Relaxed structures from a DFT study of interstitial C near the interface of SiO2 on 4H-SiC(1-100)

They can include metastable forms and reference structures, such as a clean host or a free molecule. Learned potentials proposed many of the starting structures, and made any amorphous part.

A periodic cell (C161H8O138Si224, charge -1, net moment 1 μB), relaxed in HSE06:
531
Lattice="12.3112 10.0772 0 -12.3112 10.0772 0 -0.1149 0.7693 25.09" pbc="T T T"
Si -4.684 5.168 0.196
Si 4.53 5.28 0.188
C -4.542 7.073 0.203
C 7.774 7.069 0.208
C -7.7 7.195 0.162
C 4.612 7.193 0.168
H -9.279 10.028 0.187
H 3.042 10.025 0.18
Si -4.678 15.242 0.204
Si 4.532 15.359 0.187
Si 1.48 5.292 0.328
C 1.494 7.182 0.253
Si 1.483 15.367 0.326
C 1.491 17.257 0.251
Si -1.563 5.143 0.371
C -1.566 7.035 0.381
Si -1.559 15.221 0.377
C -1.562 17.113 0.39
Si 3.026 2.784 1.134
C -3.16 4.54 1.143
Si -9.253 7.761 1.14
Si -6.143 7.771 1.061
Si 3.061 7.761 1.142
Si 6.172 7.77 1.063
Si -6.217 12.769 1.148
Si 3.031 12.863 1.126
C -3.156 14.617 1.148
C -6.235 14.655 1.061
C 6.078 14.655 1.061
Si -0.017 2.645 1.173
Si -3.127 2.695 1.244
C -0.01 4.532 1.187
C 3.035 4.677 1.195
Si -3.097 7.756 1.209
Si -0.029 7.758 1.196
Si 9.217 7.755 1.216
C -9.269 9.629 1.21
C -0.076 9.636 1.204
C 3.047 9.629 1.204
C -6.145 9.655 1.17
C -3.121 9.652 1.191
C 6.173 9.654 1.173
C 9.193 9.651 1.2
Si -0.014 12.723 1.168
Si -3.126 12.772 1.239
Si 6.1 12.769 1.151
C -0.005 14.61 1.189
C 3.039 14.756 1.193
Si -0.026 17.834 1.204
C -0.076 19.712 1.212
C 1.528 2.085 2.041
Si -7.72 10.279 2.032
Si 1.502 10.27 2.046
Si 4.596 10.28 2.029
C -7.763 12.178 2.011
C 1.533 12.163 2.031
C 4.553 12.179 2.008
C -1.569 2.078 2.085
Si -10.812 10.269 2.057
Si -4.65 10.266 2.098
Si -1.59 10.262 2.101
Si 7.666 10.266 2.106
Si 10.723 10.261 2.113
C -4.682 12.162 2.071
C -1.567 12.156 2.076
C 7.633 12.162 2.081
Si -6.202 5.217 2.883
Si -3.135 5.211 2.927
Si 6.107 5.218 2.882
C -6.165 7.116 2.858
C 3.053 7.137 2.925
C 6.149 7.116 2.859
Si -3.134 15.288 2.929
C 3.052 17.215 2.926
Si -0.032 5.199 2.958
Si 3.042 5.251 2.958
C -3.109 7.106 2.956
C -0.028 7.099 2.95
Si -0.028 15.276 2.96
Si 3.045 15.328 2.957
C -3.106 17.184 2.963
C -0.026 17.176 2.959
Si -1.574 2.702 3.845
Si 1.508 2.705 3.824
C -4.671 4.593 3.81
C -1.588 4.589 3.822
C 1.507 4.595 3.847
C 4.581 4.6 3.809
Si -4.653 7.734 3.818
Si -1.569 7.73 3.841
Si 1.51 7.747 3.828
Si 7.66 7.735 3.823
Si -7.711 7.751 3.79
Si 4.602 7.752 3.787
C -10.815 9.633 3.832
C -7.722 9.64 3.81
C -4.652 9.622 3.848
C 1.498 9.634 3.818
C 4.596 9.64 3.804
Si -7.747 12.786 3.803
Si -4.668 12.783 3.828
Si -1.573 12.78 3.836
Si 1.513 12.783 3.816
Si 4.569 12.787 3.801
Si 7.647 12.783 3.841
C -4.674 14.671 3.806
C -1.586 14.667 3.821
C 1.512 14.673 3.847
C 4.585 14.678 3.81
Si -1.567 17.808 3.849
Si 1.511 17.822 3.836
C -1.582 9.619 3.851
C 7.665 9.623 3.857
C 10.732 9.619 3.866
Si -0.036 0.183 4.732
C -0.034 2.08 4.715
Si -9.268 10.26 4.706
Si -6.194 10.263 4.712
Si -3.117 10.257 4.728
Si -0.037 10.261 4.712
Si 3.047 10.261 4.693
Si 6.119 10.264 4.715
Si 9.198 10.258 4.746
C -9.273 12.156 4.703
C -6.207 12.157 4.689
C -3.122 12.155 4.702
C -0.031 12.158 4.701
C 3.043 12.157 4.694
C 6.107 12.158 4.697
C 9.195 12.155 4.725
Si -4.662 5.224 5.594
Si -1.584 5.223 5.601
Si 1.496 5.226 5.621
Si 4.578 5.227 5.586
C -7.721 7.123 5.574
C -4.655 7.115 5.592
C -1.576 7.113 5.608
C 1.503 7.119 5.606
C 4.591 7.123 5.571
C 7.655 7.119 5.597
Si -4.665 15.305 5.589
Si -1.583 15.301 5.6
Si 1.5 15.302 5.621
Si 4.582 15.303 5.588
C -1.575 17.192 5.617
C 1.504 17.197 5.614
Si -0.046 2.704 6.489
Si 3.03 2.703 6.474
C -3.117 4.593 6.486
C -0.054 4.593 6.498
C 3.041 4.594 6.494
Si -6.188 7.743 6.478
Si -3.115 7.741 6.49
Si -0.042 7.742 6.497
Si 3.05 7.742 6.479
Si 6.119 7.747 6.48
C -9.274 9.629 6.483
C -6.192 9.631 6.48
C -3.115 9.628 6.489
C -0.044 9.63 6.474
C 3.042 9.629 6.46
C 6.119 9.634 6.482
C 9.2 9.632 6.513
Si -6.201 12.781 6.457
Si -3.121 12.783 6.471
Si -0.042 12.781 6.476
Si 3.035 12.781 6.468
Si 6.11 12.78 6.468
Si 9.198 12.781 6.5
C -6.205 14.67 6.464
C -3.121 14.674 6.475
C -0.051 14.672 6.493
C 3.046 14.673 6.494
C 6.111 14.668 6.47
Si -3.117 17.821 6.498
Si -0.041 17.817 6.509
Si 3.051 17.817 6.488
C -0.041 19.705 6.504
Si 1.497 10.258 7.344
C -7.736 12.154 7.325
C -4.663 12.156 7.338
C -1.587 12.164 7.349
C 1.494 12.154 7.343
C 4.574 12.157 7.331
C -1.571 2.086 7.401
C 1.485 2.076 7.358
Si -10.815 10.258 7.38
Si -7.732 10.257 7.358
Si -4.65 10.262 7.366
Si -1.576 10.265 7.37
Si 4.572 10.262 7.353
Si 7.654 10.264 7.38
Si 10.739 10.264 7.405
C 7.651 12.157 7.357
C -6.179 7.114 8.246
C 6.121 7.121 8.249
Si -6.208 15.307 8.233
Si 6.108 15.299 8.241
Si -3.115 5.227 8.267
Si -0.066 5.225 8.281
Si 3.039 5.224 8.281
C -3.113 7.117 8.264
C -0.054 7.113 8.274
C 3.05 7.113 8.259
Si -3.121 15.309 8.257
Si -0.061 15.298 8.279
Si 3.043 15.296 8.284
C -3.12 17.201 8.271
C -0.052 17.192 8.288
C 3.052 17.192 8.27
Si 1.472 2.694 9.128
C -4.668 4.593 9.099
C 1.473 4.583 9.145
Si -4.646 7.747 9.149
Si 1.499 7.743 9.128
Si 4.593 7.747 9.146
C -7.726 9.61 9.121
C -4.639 9.632 9.135
C -1.571 9.635 9.134
C 1.486 9.615 9.089
C 4.565 9.625 9.112
Si -7.734 12.785 9.078
Si -4.666 12.784 9.105
Si -1.594 12.789 9.127
Si 1.48 12.769 9.121
Si 4.563 12.781 9.094
Si 7.645 12.783 9.127
C -4.674 14.674 9.084
C 1.478 14.661 9.138
Si -1.572 2.713 9.191
C -1.597 4.606 9.216
C 4.591 4.6 9.167
Si -7.7 7.723 9.151
Si -1.589 7.755 9.173
Si 7.652 7.753 9.154
C -10.823 9.623 9.158
C 7.654 9.637 9.152
C 10.741 9.632 9.182
C -1.604 14.682 9.19
C 4.594 14.67 9.169
Si -1.595 17.818 9.189
Si 1.501 17.81 9.154
C -9.273 12.121 9.908
C -6.217 12.145 9.943
C 3.04 12.138 9.946
Si -9.261 10.222 10.007
Si 3 10.248 9.99
Si -6.188 10.261 9.985
Si -3.09 10.274 10.025
Si -0.016 10.275 10.022
Si 6.085 10.265 9.995
Si 9.195 10.272 10.047
C 6.089 12.147 9.956
C -3.137 12.157 9.985
C -0.074 12.168 9.987
C 9.183 12.156 10.016
C -0.027 2.092 10.113
Si -0.036 20.338 10.091
Si -4.676 5.233 10.847
Si -4.682 15.315 10.83
Si 1.464 5.237 10.911
C -7.658 7.097 10.939
C -4.634 7.134 10.932
C 1.5 7.117 10.899
C 4.614 7.15 10.943
C 7.648 7.138 10.935
Si 1.474 15.281 10.914
C 1.507 17.183 10.922
Si 4.618 5.242 10.979
Si -1.603 5.271 11.024
C -1.592 7.173 10.987
Si -1.601 15.306 11.008
Si 4.625 15.268 10.989
C -1.614 17.209 10.995
Si -9.289 12.777 11.604
C 3.013 4.588 11.734
C -6.167 9.675 11.749
Si 2.977 12.71 11.72
Si 6.048 12.742 11.71
Si -6.259 12.757 11.692
C -3.202 4.57 11.788
Si 3.032 7.748 11.781
Si -6.138 7.799 11.833
Si -0.004 7.798 11.789
Si 6.133 7.821 11.834
C -9.243 9.561 11.787
C 2.864 9.642 11.783
C -3.049 9.702 11.816
C 0.107 9.668 11.821
C 6.049 9.688 11.765
C 9.188 9.689 11.832
Si -0.049 12.735 11.796
Si -3.12 12.755 11.758
Si 9.198 12.762 11.787
C -6.124 14.633 11.836
C -3.209 14.637 11.759
C 3.005 14.62 11.756
Si -0.037 17.809 11.811
Si 3.092 17.76 11.77
Si -0.025 2.753 11.931
C -0.062 4.652 11.933
Si -3.129 7.833 11.859
C 1.487 10.362 11.942
C 6.197 14.619 11.854
C -0.046 14.659 11.903
Si -3.16 17.888 11.866
C -0.031 19.683 11.889
C 1.47 11.78 12.364
Si -7.718 10.28 12.636
Si -4.638 10.337 12.643
C -7.806 12.171 12.574
C -4.724 12.203 12.605
C 7.595 12.195 12.617
C 1.607 2.048 12.654
C -1.589 2.078 12.71
Si -10.748 10.216 12.684
Si 4.459 10.287 12.678
Si 7.594 10.332 12.655
C -1.6 12.158 12.656
C 4.519 12.176 12.653
Si -1.469 10.3 12.787
Si 10.741 10.28 12.786
O -3.632 4.946 13.142
O -3.627 15.022 13.113
O 3.22 6.938 13.217
O 3.228 16.99 13.222
O -0.053 7.123 13.287
O -0.057 17.111 13.294
Si 2.963 5.346 13.434
Si 2.995 15.387 13.441
O -5.914 7.509 13.463
O 6.37 7.513 13.459
O -3.334 7.572 13.486
Si -5.167 14.526 13.491
Si 7.141 14.517 13.523
O -3.356 17.645 13.498
Si 0.073 5.535 13.613
Si 0.091 15.51 13.599
H -1.664 2.464 13.735
H -1.591 12.582 13.666
O -5.003 12.916 13.847
O 2.125 2.513 13.936
O 7.321 12.904 13.855
H -7.678 9.833 14.043
H 4.574 9.783 14.057
Si -8.548 12.868 14.108
O 1.546 5.233 14.187
O -10.57 9.718 14.216
O -4.688 9.742 14.159
O 7.586 9.733 14.172
O 1.571 15.228 14.175
O 3.985 4.417 14.302
Si -4.634 8.119 14.32
Si 7.646 8.11 14.322
O -1.499 9.785 14.35
Si 1.283 11.569 14.341
Si 4.072 12.91 14.295
O 4.108 14.567 14.279
O 10.823 9.815 14.359
O 2.009 10.011 14.492
O 2.564 12.562 14.691
O -0.918 5.162 14.836
O -0.906 15.14 14.815
O -5.701 15.209 14.818
O 6.593 15.132 14.876
O -8.077 12.194 15.474
O 4.908 12.43 15.581
O 2.849 17.848 15.747
Si 1.799 19.093 15.665
O 2.897 7.812 15.788
Si 1.882 9.098 15.8
O 7.681 7.846 15.918
O -4.62 7.867 15.916
Si -1.075 9.431 15.88
Si -1.098 19.508 15.888
O 0.333 8.616 15.966
O 0.27 18.628 15.971
Si -0.885 4.736 16.395
Si -0.896 14.751 16.386
Si -6.132 15.251 16.369
Si 6.209 15.306 16.435
O -1.23 3.155 16.465
O 5.161 6.428 16.529
O -7.115 6.5 16.483
O -1.295 13.194 16.516
O -2.281 8.615 16.577
O -2.323 18.786 16.627
O -9.985 10.123 16.74
Si -8.257 7.569 16.829
O 11.546 10.742 16.753
Si 4.079 7.569 16.877
O -0.898 10.678 16.878
Si -8.042 12.939 16.909
Si 4.454 12.99 17.037
O -6.75 13.878 16.963
O 3.034 3.875 17.118
O 0.566 4.953 17.111
O -4.653 5.317 17.075
O -7.637 9.071 17.087
O 2.358 10.038 17.056
O 3.086 13.851 17.137
O 0.57 14.957 17.086
O -4.747 15.312 17.145
O -2.005 5.511 17.241
Si -3.739 8.369 17.221
Si 8.53 8.366 17.233
O 4.754 9.045 17.161
O -2.046 15.574 17.162
O 5.589 14.096 17.325
Si -0.565 2.065 17.455
Si -0.584 12.105 17.47
O 0.986 2.443 17.705
Si -8.678 10.182 17.708
O 0.981 12.458 17.674
Si 1.605 3.936 17.837
Si 1.628 13.935 17.803
Si 3.758 10.162 17.858
O -8.072 11.67 17.919
Si -3.413 5.574 18.022
O 7.802 9.643 17.974
O -4.458 9.661 17.952
O 4.362 11.66 17.966
Si -3.434 15.615 17.991
O 3.31 17.22 18.209
O 3.313 7.17 18.254
O -3.626 17.218 18.319
O -3.607 7.173 18.351
O -1.23 2.142 18.917
O -1.193 12.247 18.958
O -3.406 14.461 19.149
O -3.449 4.391 19.15
O -9.082 9.633 19.179
O 1.857 4.329 19.382
O 3.469 9.631 19.364
O 1.845 14.351 19.356
Si -8.941 8.056 19.546
Si -4.253 10.221 19.493
Si 8.024 10.211 19.51
Si 3.428 8.026 19.623
O -2.686 9.818 19.651
O 9.594 9.806 19.655
O -4.389 11.881 19.778
O 7.892 11.874 19.788
O 4.872 7.641 20.223
O -7.47 7.808 20.152
Si -3.717 13.341 20.31
Si 8.556 13.345 20.309
O -0.578 8.194 20.362
O -0.586 18.269 20.351
Si -1.015 2.183 20.52
O 2.121 7.677 20.479
O -5.27 9.333 20.458
O 7.014 9.319 20.475
O 2.113 17.742 20.452
Si -0.988 12.261 20.552
Si -1.606 9.4 20.767
Si -1.62 19.469 20.76
Si 1.233 4.355 20.868
Si 1.248 14.422 20.851
O 0.205 3.116 21.007
O 0.445 5.769 21.035
O 0.453 15.837 21.007
O -2.395 2.819 21.067
Si 0.653 7.377 21.069
Si -6.179 8.098 21.071
Si 6.151 8.059 21.107
O -0.753 10.745 21.084
O 11.539 10.748 21.057
O -2.374 12.891 21.096
O 0.229 13.186 21.06
Si 0.648 17.445 21.052
O -5.368 6.7 21.258
O 7.013 6.701 21.295
O -4.49 14.266 21.44
O 7.788 14.271 21.439
O 2.468 14.251 21.941
O 2.444 4.151 21.958
O -2.602 8.971 21.959
O 9.713 8.959 21.963
Si -4.509 5.658 22.17
Si -4.459 15.716 22.192
O -3.067 6.429 22.363
O -3.019 16.485 22.397
O -6.811 8.38 22.528
O 0.646 7.897 22.586
O 5.516 8.369 22.555
O 0.649 17.968 22.57
Si -2.923 7.892 23.081
O -9.373 8.978 23.138
O 2.945 8.977 23.141
Si -2.902 17.96 23.093
Si 2.743 4.512 23.506
Si 2.751 14.596 23.496
Si -7.833 8.94 23.623
Si 4.483 8.939 23.633
O -4.995 5.475 23.72
Si 1.415 8.795 23.663
O -11.554 10.295 23.703
O 0.766 10.301 23.704
O -4.968 15.532 23.733
Si 1.407 18.865 23.658
O 4.091 5.423 23.77
O -7.35 10.505 23.757
O 4.966 10.504 23.762
O 4.097 15.507 23.767
O 1.457 5.421 23.921
O -4.296 8.24 23.922
O 8.033 8.23 23.928
O -1.822 10.946 23.913
O 10.49 10.945 23.916
O -4.668 10.981 23.879
O 7.649 10.974 23.882
O 1.462 15.498 23.917
H -1.628 5.498 24.05
O -1.654 8.111 24.068
H -1.617 15.573 24.058
O -1.635 18.197 24.078
Si -0.332 1.03 24.586
O 2.856 3.266 24.578
Si -0.331 11.112 24.58
Si -6.142 11.199 24.571
Si 6.176 11.198 24.575
Si -3.245 11.285 24.619
Si 9.069 11.282 24.627
O 2.866 13.349 24.569
O -0.095 2.647 24.786
O -0.094 12.728 24.78
O -6.357 12.806 24.759
O 5.968 12.805 24.763
O -3.233 12.905 24.828
O 9.079 12.901 24.834
